Relaxed structures: Fd-3m YRh2(111) on P63/mmc Zn(0001)

1 cell of YRh2(111) on 4 of Zn(0001), with [1-10] along [11-20]; the film is strained by −0.7% and −0.7% in the plane and +0.7% along its normal. The learned potential PET-MAD placed the film on the substrate, for up to three pairs of terminations. DFT then relaxed up to 6 Å on each side of the interface, with the rest of the substrate held and the rest of the film rigid, and the same atoms of each slab alone.

The strained slab of Fd-3m YRh2(111) alone (12 Rh and 6 Y atoms), relaxed in r2SCAN+rVV10:
18
Lattice="5.2555 0 0 -2.6278 4.5514 0 0 0 25.6" pbc="T T F"
Rh 2.629 0.004 6.729
Y 0.004 1.518 7.137
Rh 2.636 1.523 8.821
Rh -1.312 3.79 8.82
Rh 1.317 3.794 8.832
Y 0.004 1.519 10.413
Rh 2.627 3.039 10.977
Y 2.631 0.003 11.493
Rh 0.005 0.002 13.143
Rh -1.308 2.278 13.141
Rh 1.322 2.278 13.146
Y 2.632 0.002 14.765
Rh 0.004 1.519 15.383
Y 2.634 3.038 15.74
Rh 1.344 0.74 17.468
Rh 3.931 0.748 17.478
Rh 0.019 3.055 17.476
Y 2.65 3.034 18.876

The interface (12 Rh, 6 Y and 20 Zn atoms), relaxed in r2SCAN+rVV10:
38
Lattice="5.2555 0 0 -2.6278 4.5514 0 0 0 36" pbc="T T F"
Zn 1.306 0.759 6.558
Zn 3.934 0.759 6.558
Zn -0.008 3.034 6.558
Zn 2.62 3.034 6.558
Zn -0.005 1.516 8.936
Zn 2.623 1.516 8.936
Zn -1.319 3.792 8.936
Zn 1.309 3.792 8.936
Zn 1.314 0.759 11.232
Zn 3.942 0.759 11.232
Zn 0 3.034 11.232
Zn 2.628 3.034 11.232
Zn 0.029 1.544 13.501
Zn 2.589 1.541 13.517
Zn 1.306 3.756 13.5
Zn -1.325 3.8 14.152
Zn 3.961 0.748 15.486
Zn 1.312 0.749 16.476
Zn -0.016 3.046 16.485
Zn 2.637 3.044 16.477
Y 3.944 0.76 18.302
Rh 1.319 2.275 18.612
Y -1.314 3.796 19.413
Rh 0.004 1.53 20.871
Rh 2.618 1.527 20.866
Rh 1.307 3.789 20.868
Y -1.318 3.799 22.598
Rh 3.937 0.764 23.026
Y 1.304 2.285 23.599
Rh 2.635 0.02 25.237
Rh 5.231 0.013 25.232
Rh 3.935 2.266 25.234
Y 1.302 2.283 26.887
Rh -1.323 3.8 27.339
Y 3.928 0.765 28.239
Rh 1.3 0.777 29.428
Rh -0.004 3.033 29.432
Rh 2.607 3.038 29.427

The strained slab of Fd-3m YRh2(111) alone (12 Rh and 6 Y atoms), relaxed in r2SCAN+rVV10:
18
Lattice="5.2555 0 0 -2.6278 4.5514 0 0 0 25.6" pbc="T T F"
Y 3.945 0.763 7.127
Rh 1.307 2.287 7.624
Y -1.317 3.802 8.375
Rh 0.008 1.527 9.819
Rh 2.623 1.527 9.812
Rh 1.317 3.792 9.819
Y -1.315 3.802 11.551
Rh 3.932 0.771 11.967
Y 1.307 2.288 12.547
Rh 2.637 0.023 14.184
Rh 5.233 0.017 14.179
Rh 3.937 2.269 14.181
Y 1.304 2.286 15.834
Rh -1.321 3.804 16.287
Y 3.929 0.769 17.186
Rh 1.302 0.78 18.376
Rh -0.002 3.036 18.38
Rh 2.609 3.041 18.375

The interface (12 Rh, 6 Y and 20 Zn atoms), relaxed in r2SCAN+rVV10:
38
Lattice="5.2555 0 0 -2.6278 4.5514 0 0 0 38.4" pbc="T T F"
Zn 1.306 0.759 7.341
Zn 3.934 0.759 7.341
Zn -0.008 3.034 7.341
Zn 2.62 3.034 7.341
Zn -0.005 1.516 9.718
Zn 2.623 1.516 9.718
Zn -1.319 3.792 9.718
Zn 1.309 3.792 9.718
Zn 1.314 0.759 12.015
Zn 3.942 0.759 12.015
Zn 0 3.034 12.015
Zn 2.628 3.034 12.015
Zn -1.314 3.695 14.186
Zn 1.312 3.747 14.173
Zn 0 1.413 14.899
Zn 2.618 1.409 14.945
Zn 0.007 3.641 16.375
Zn 2.632 3.647 16.377
Zn -1.301 2.843 18.308
Zn 1.319 4.49 18.293
Y 1.321 1.385 18.634
Rh 3.955 1.399 20.365
Rh 0.016 3.673 20.39
Rh 2.638 3.671 20.378
Y 1.322 1.386 21.951
Rh -1.314 2.895 22.517
Y 1.314 4.422 23.093
Rh 0.007 2.14 24.673
Rh 2.637 2.141 24.678
Rh -1.307 4.416 24.675
Y 1.32 4.413 26.346
Rh 1.321 1.38 26.844
Y -1.308 2.897 27.396
Rh 0.013 0.623 29.027
Rh 2.624 0.622 29.031
Rh 1.321 2.885 29.035
Y -1.309 2.89 30.649
Rh 1.328 4.418 31.094

The strained slab of Fd-3m YRh2(111) alone (12 Rh and 6 Y atoms), relaxed in r2SCAN+rVV10:
18
Lattice="5.2555 0 0 -2.6278 4.5514 0 0 0 25.6" pbc="T T F"
Y 1.313 1.404 6.725
Rh 3.948 1.38 8.159
Rh 0.018 3.683 8.16
Rh 2.62 3.678 8.153
Y 1.323 1.395 9.84
Rh -1.312 2.915 10.268
Y 1.316 4.433 10.87
Rh 0.004 2.155 12.453
Rh 2.634 2.156 12.458
Rh -1.31 4.431 12.455
Y 1.317 4.428 14.125
Rh 1.318 1.395 14.623
Y -1.31 2.912 15.175
Rh 0.01 0.638 16.806
Rh 2.621 0.636 16.811
Rh 1.318 2.9 16.814
Y -1.311 2.905 18.428
Rh 1.326 4.433 18.873
